Relaxed surfaces of HgCd3Te4 (P-43m)

Miller indices refer to the conventional cell with roughly a = 6.6 Å. A slab's termination, or an adsorbate's site, needn't be the most stable one. Unless it was free, the lattice is the bulk crystal's, which may come from another functional.

A (110) slab (9 Cd, 3 Hg and 12 Te atoms), relaxed in r2SCAN+rVV10 with the first 8 atoms held:
24
Lattice="6.5193 0 0 0 9.2196 0 0 0 25.9105" pbc="T T F"
Te 1.634 0 11.812
Cd 3.26 2.305 11.806
Te 1.634 4.61 11.8
Cd 3.26 6.915 11.806
Cd 0 0 14.111
Te 4.885 2.299 14.111
Hg 0 4.61 14.111
Te 4.885 6.921 14.111
Te 1.523 0 6.937
Te 1.487 4.61 6.988
Cd 2.807 2.311 7.787
Cd 2.807 6.908 7.787
Hg 0.154 0 9.366
Cd 0.065 4.61 9.41
Te 4.948 2.291 9.544
Te 4.948 6.928 9.544
Te 1.689 0 16.368
Te 1.701 4.61 16.374
Cd 3.348 2.3 16.514
Cd 3.348 6.919 16.514
Hg 6.048 0 18.122
Cd 6.068 4.61 18.108
Te 4.762 2.312 18.936
Te 4.762 6.907 18.936

A (100) slab (6 Cd, 2 Hg and 8 Te atoms), relaxed in r2SCAN+rVV10 with the first 6 atoms held:
16
Lattice="6.5193 0 0 0 6.5193 0 0 0 27.4186" pbc="T T F"
Te 4.885 1.634 12.075
Te 1.634 4.885 12.075
Hg 0 0 13.709
Cd 3.26 3.26 13.709
Te 1.634 1.634 15.343
Te 4.885 4.885 15.343
Hg 0 0 8.606
Te 1.859 1.859 8.738
Te 4.66 4.66 8.738
Cd 3.26 0 10.428
Cd 0 3.26 10.428
Cd 3.26 0 16.994
Cd 0 3.26 16.994
Te 5.123 1.396 18.671
Cd 3.26 3.26 18.709
Te 1.396 5.123 18.671

A (210) slab (12 Cd, 4 Hg and 16 Te atoms), relaxed in r2SCAN+rVV10 with the first 14 atoms held:
32
Lattice="6.5193 0 0 0 14.5775 0 0 0 27.4998" pbc="T T F"
Cd 3.26 5.831 11.563
Cd 0 13.12 11.563
Te 4.885 0.723 12.29
Te 1.634 8.016 12.298
Hg 0 2.916 13.021
Cd 3.26 10.204 13.021
Te 1.634 12.393 13.744
Te 4.885 5.108 13.752
Cd 3.26 0 14.479
Cd 0 7.289 14.479
Te 1.634 2.185 15.213
Te 4.885 9.47 15.206
Cd 3.26 4.373 15.937
Hg 0 11.662 15.937
Te 4.633 2.361 7.831
Hg 6.491 0.61 8.507
Te 4.635 6.726 9.254
Cd 5.939 4.336 9.351
Te 1.819 13.518 9.367
Cd 3.196 1.303 10.092
Hg 5.955 8.697 10.71
Te 4.676 11.12 10.736
Te 1.645 3.596 10.826
Te 4.853 13.881 16.685
Te 1.437 6.391 16.755
Cd 2.706 8.817 16.808
Cd 6.433 1.593 17.395
Te 5.057 3.943 18.131
Cd 2.625 13.13 18.169
Te 1.332 10.736 18.269
Cd 3.196 2.237 18.901
Te 1.323 0.531 19.671

A (320) slab (18 Cd, 6 Hg and 24 Te atoms), relaxed in r2SCAN+rVV10 with the first 22 atoms held:
48
Lattice="6.5193 0 0 0 23.5056 0 0 0 27.0369" pbc="T T F"
Te 1.634 8.587 11.264
Te 4.885 20.347 11.259
Cd 3.26 10.849 11.71
Cd 0 22.602 11.71
Te 4.885 1.35 12.161
Te 1.634 13.11 12.157
Hg 0 3.616 12.614
Cd 3.26 15.369 12.614
Te 4.885 5.882 13.068
Te 1.634 17.628 13.072
Cd 0 8.137 13.518
Cd 3.26 19.889 13.518
Te 4.885 10.391 13.969
Te 1.634 22.151 13.965
Cd 3.26 0.904 14.422
Hg 0 12.657 14.422
Te 1.634 3.163 14.88
Te 4.885 14.923 14.876
Cd 3.26 5.424 15.327
Cd 0 17.177 15.327
Te 1.634 7.686 15.773
Te 4.885 19.432 15.777
Te 4.668 2.378 7.529
Te 4.665 6.889 8.339
Hg 0.003 0.722 8.424
Cd 5.973 4.533 8.775
Te 4.62 11.349 9.273
Te 1.856 22.706 9.513
Hg 5.987 8.987 9.599
Cd 3.202 1.659 9.903
Te 4.617 15.798 10.161
Te 1.669 4.03 10.359
Cd 5.96 13.415 10.505
Cd 3.314 6.348 10.752
Hg 5.967 17.84 11.359
Cd 2.734 10.174 15.692
Hg 0.132 21.638 16.298
Cd 2.694 14.591 16.539
Te 4.899 0.443 16.672
Te 1.35 12.209 16.883
Cd 6.428 2.819 17.117
Te 5.094 5.273 17.528
Cd 2.741 19.017 17.46
Te 1.356 16.665 17.762
Cd 2.691 23.454 18.275
Cd 3.22 3.705 18.527
Te 1.399 21.087 18.741
Te 1.361 2.09 19.5

A (320) slab (27 Cd, 9 Hg and 36 Te atoms), relaxed in r2SCAN+rVV10 with the first 22 atoms held:
72
Lattice="6.5193 0 0 0 23.5056 0 0 0 32.4612" pbc="T T F"
Te 4.885 10.391 13.969
Te 1.634 22.151 13.965
Cd 3.26 0.904 14.422
Hg 0 12.657 14.422
Te 1.634 3.163 14.88
Te 4.885 14.923 14.876
Cd 3.26 5.424 15.327
Cd 0 17.177 15.327
Te 1.634 7.686 15.773
Te 4.885 19.432 15.777
Cd 3.26 9.945 16.231
Hg 0 21.697 16.231
Te 4.885 0.458 16.684
Te 1.634 12.204 16.688
Cd 0 2.712 17.135
Cd 3.26 14.465 17.135
Te 4.885 4.967 17.586
Te 1.634 16.726 17.581
Hg 0 7.232 18.039
Cd 3.26 18.985 18.039
Te 4.885 9.498 18.492
Te 1.634 21.244 18.497
Te 4.62 2.41 7.568
Te 4.706 6.922 8.347
Hg 6.483 0.749 8.438
Cd 5.967 4.535 8.806
Te 4.731 11.399 9.258
Te 1.843 22.719 9.459
Hg 6.026 8.999 9.645
Cd 3.19 1.655 9.962
Te 4.753 15.874 10.156
Te 1.634 4.018 10.418
Cd 6.058 13.472 10.533
Cd 3.252 6.346 10.679
Te 4.733 20.38 11.003
Te 1.658 8.591 11.336
Hg 6.064 17.978 11.397
Cd 3.326 10.882 11.632
Cd 0.025 22.401 11.677
Te 4.93 1.264 12.157
Te 1.701 13.132 12.215
Cd 3.33 15.452 12.539
Hg 6.436 3.59 12.682
Te 4.833 5.888 13.019
Te 1.699 17.693 13.127
Cd 3.397 20.008 13.428
Cd 6.492 8.113 13.557
Cd 3.231 0.027 18.904
Cd 0.131 11.641 19.038
Te 4.954 13.954 19.341
Te 1.577 2.257 19.438
Cd 3.206 4.534 19.797
Hg 0.141 16.157 19.954
Te 4.953 18.481 20.232
Te 1.674 6.843 20.322
Cd 3.275 9.234 20.779
Cd 0.048 20.733 20.818
Cd 2.827 13.657 21.091
Te 4.903 23.03 21.13
Te 1.481 11.27 21.453
Hg 0.043 1.742 21.806
Cd 2.808 18.16 21.942
Te 4.864 4.063 22.054
Te 1.512 15.75 22.35
Cd 6.416 6.436 22.492
Cd 2.772 22.615 22.834
Te 5.074 8.871 22.996
Te 1.456 20.226 23.196
Cd 2.673 3.554 23.676
Cd 3.17 7.284 23.902
Te 1.436 1.157 24.159
Te 1.315 5.672 24.894
